Relaxed crystal structures

Ti2V3C4 (C2/m), relaxed in r2SCAN:
{"group": "C2/m", "cell": {"a": 9.994, "b": 3.005, "c": 7.324, "beta": 122.17}, "sites": [["V", "4i", 0.3862, 0, 0.6166], ["V", "2a", 0, 0, 0], ["Ti", "4i", 0.1947, 0, 0.7992], ["C", "4i", 0.2049, 0, 0.3054], ["C", "4i", 0.4048, 0, 0.1033]]}

TaV2C (Cmcm), relaxed in r2SCAN:
{"group": "Cmcm", "cell": {"a": 2.996, "b": 4.906, "c": 13.725}, "sites": [["V", "8f", 0, 0.332, 0.0818], ["Ta", "4c", 0, 0.821, 0.25], ["C", "4a", 0, 0, 0]]}
